Relaxed structures: P63/mmc Er(10-10) on I4/mmm Ba2ZrS4(001)

6 cells of Er(10-10) on 5 of Ba2ZrS4(001), with [0001] along [2-10]; the film is strained by +3.6% and +0.5% in the plane and −1.5% along its normal. The learned potential PET-MAD placed the film on the substrate, for up to three pairs of terminations. DFT then relaxed up to 6 Å on each side of the interface, with the rest of the substrate held and the rest of the film rigid, and the same atoms of each slab alone.

The interface (Ba30Er48S60Zr15), relaxed in r2SCAN+rVV10:
153
Lattice="4.9585 9.917 0 -9.917 4.9585 0 0 0 48" pbc="T T F"
S -4.964 4.953 7.068
S -0.006 4.953 7.068
S -4.964 9.911 7.068
S -0.006 9.911 7.068
S 4.952 9.911 7.068
Ba -2.472 2.478 7.503
Ba -7.431 7.436 7.503
Ba -2.472 7.436 7.503
Ba 2.486 7.436 7.503
Ba -2.472 12.395 7.503
S -4.952 2.477 9.642
S 0.006 2.477 9.642
Zr -9.914 4.956 9.606
S -7.437 4.956 9.641
Zr -4.955 4.956 9.606
S -2.478 4.956 9.641
Zr 0.003 4.956 9.606
S -4.952 7.435 9.642
S 0.006 7.435 9.642
S -7.437 9.915 9.641
Zr -4.955 9.915 9.606
S -2.478 9.915 9.641
Zr 0.003 9.915 9.606
S 2.48 9.915 9.641
S -4.952 12.393 9.642
Ba -2.479 2.479 11.878
Ba -7.438 7.438 11.878
Ba -2.479 7.438 11.878
Ba 2.479 7.438 11.878
Ba -2.479 12.396 11.878
S 0 0 12.221
S -4.958 4.958 12.221
S 0 4.958 12.221
S -4.958 9.917 12.221
S 0 9.917 12.221
S -2.479 2.479 14.944
S -7.438 7.438 14.944
S -2.479 7.438 14.944
S 2.479 7.438 14.944
S -2.479 12.396 14.944
Ba 0 0 15.287
Ba -4.958 4.958 15.287
Ba 0 4.958 15.287
Ba -4.958 9.917 15.287
Ba 0 9.917 15.287
S -4.958 2.479 17.523
Zr -2.479 2.479 17.523
S 0 2.479 17.523
S -7.438 4.958 17.523
S -2.479 4.958 17.523
S 2.479 4.958 17.523
Zr -7.438 7.438 17.523
S -4.959 7.438 17.523
Zr -2.479 7.438 17.523
S 0 7.438 17.523
Zr 2.479 7.438 17.523
S -2.479 9.917 17.523
S 2.479 9.917 17.523
S -4.958 12.396 17.523
Zr -2.479 12.396 17.523
Ba 0 0 19.759
Ba -4.958 4.958 19.759
Ba 0 4.958 19.759
Ba -4.958 9.917 19.759
Ba 0 9.917 19.759
S -2.479 2.479 20.102
S -7.438 7.438 20.102
S -2.479 7.438 20.102
S 2.479 7.438 20.102
S -2.479 12.396 20.102
S 0 0 22.826
S -4.958 4.958 22.826
S 0 4.958 22.826
S -4.958 9.917 22.826
S 0 9.917 22.826
Ba -2.479 2.479 23.169
Ba -7.438 7.438 23.169
Ba -2.479 7.438 23.169
Ba 2.479 7.438 23.169
Ba -2.479 12.396 23.169
Zr -4.923 4.957 25.213
Zr -4.975 9.876 25.22
Zr 0.014 9.974 25.226
S -0.003 2.49 25.354
S -7.394 4.944 25.393
Zr 0.023 4.977 25.357
Zr 4.932 9.905 25.367
S -5.026 12.329 25.434
S -7.419 9.854 25.505
S -2.487 9.998 25.493
S 0.036 7.508 25.595
S 2.439 9.927 25.57
S -2.47 5.036 25.72
S -4.928 7.4 25.687
S -4.885 2.52 25.807
Ba -2.665 12.537 27.39
Ba -7.586 7.242 27.517
Ba -2.358 7.746 27.543
Ba -2.135 2.499 27.588
Ba 2.55 7.27 27.601
S -4.947 14.77 27.977
S 0.299 4.81 28.327
S -5.396 9.367 28.911
S -1.105 10.479 29.152
S -5.853 4.932 29.578
Er 2.134 4.296 30.519
Er -1.023 5.73 30.496
Er -4.715 7.305 30.505
Er 4.567 9.223 30.498
Er 1.17 10.67 30.652
Er -1.809 12.527 30.783
Er -4.94 10.784 31.333
Er -3.926 4.096 31.532
Er -1.581 9.036 31.484
Er -0.817 2.5 31.585
Er -7.502 5.935 31.605
Er 1.767 7.493 31.711
Er 0.448 4.941 33.49
Er -2.857 6.633 33.478
Er -6.107 8.329 33.496
Er -3.723 13.242 33.49
Er 2.994 9.983 33.597
Er -0.308 11.558 33.572
Er -5.739 4.973 34.423
Er -3.23 9.952 34.407
Er 0.051 8.265 34.513
Er -6.547 11.578 34.503
Er -2.413 3.36 34.559
Er -9.017 6.653 34.557
Er -1.175 5.809 36.591
Er -4.48 7.462 36.591
Er -7.786 9.114 36.591
Er 1.304 10.767 36.591
Er -2.001 12.42 36.591
Er -5.307 14.073 36.591
Er -0.763 2.505 37.617
Er -4.069 4.158 37.617
Er -7.375 5.811 37.617
Er 1.716 7.463 37.617
Er -1.59 9.116 37.617
Er -4.896 10.769 37.617
Er 0.477 4.987 39.616
Er -2.829 6.639 39.616
Er -6.134 8.292 39.616
Er 2.956 9.945 39.616
Er -0.349 11.598 39.616
Er -3.655 13.251 39.616
Er -2.413 3.339 40.67
Er -5.719 4.992 40.67
Er -9.025 6.645 40.67
Er 0.066 8.297 40.67
Er -3.24 9.95 40.67
Er -6.545 11.603 40.67

The strained slab of P63/mmc Er(10-10) alone (Er48), relaxed in r2SCAN+rVV10:
48
Lattice="4.9585 9.917 0 -9.917 4.9585 0 0 0 24" pbc="T T F"
Er -1.158 5.797 7.064
Er -4.463 7.449 7.064
Er -7.769 9.102 7.064
Er 1.321 10.755 7.064
Er -1.984 12.408 7.064
Er -5.29 14.061 7.064
Er -0.745 2.491 8.101
Er -4.05 4.144 8.101
Er -7.356 5.796 8.101
Er 1.735 7.449 8.101
Er -1.571 9.102 8.101
Er -4.877 10.755 8.101
Er 0.495 4.97 9.962
Er -2.811 6.623 9.962
Er -6.116 8.275 9.962
Er 2.974 9.928 9.962
Er -0.331 11.581 9.962
Er -3.637 13.234 9.962
Er -2.398 3.317 11
Er -5.704 4.97 11
Er -9.009 6.623 11
Er 0.081 8.276 11
Er -3.224 9.928 11
Er -6.53 11.581 11
Er -1.157 5.795 13.099
Er -4.463 7.448 13.099
Er -7.769 9.101 13.099
Er 1.322 10.754 13.099
Er -1.984 12.406 13.099
Er -5.289 14.059 13.099
Er -0.746 2.491 14.125
Er -4.052 4.144 14.125
Er -7.357 5.797 14.125
Er 1.733 7.45 14.125
Er -1.572 9.103 14.125
Er -4.878 10.756 14.125
Er 0.495 4.973 16.124
Er -2.811 6.626 16.124
Er -6.117 8.279 16.124
Er 2.974 9.931 16.124
Er -0.332 11.584 16.124
Er -3.638 13.237 16.124
Er -2.396 3.325 17.178
Er -5.702 4.978 17.178
Er -9.007 6.631 17.178
Er 0.083 8.284 17.178
Er -3.222 9.937 17.178
Er -6.528 11.589 17.178
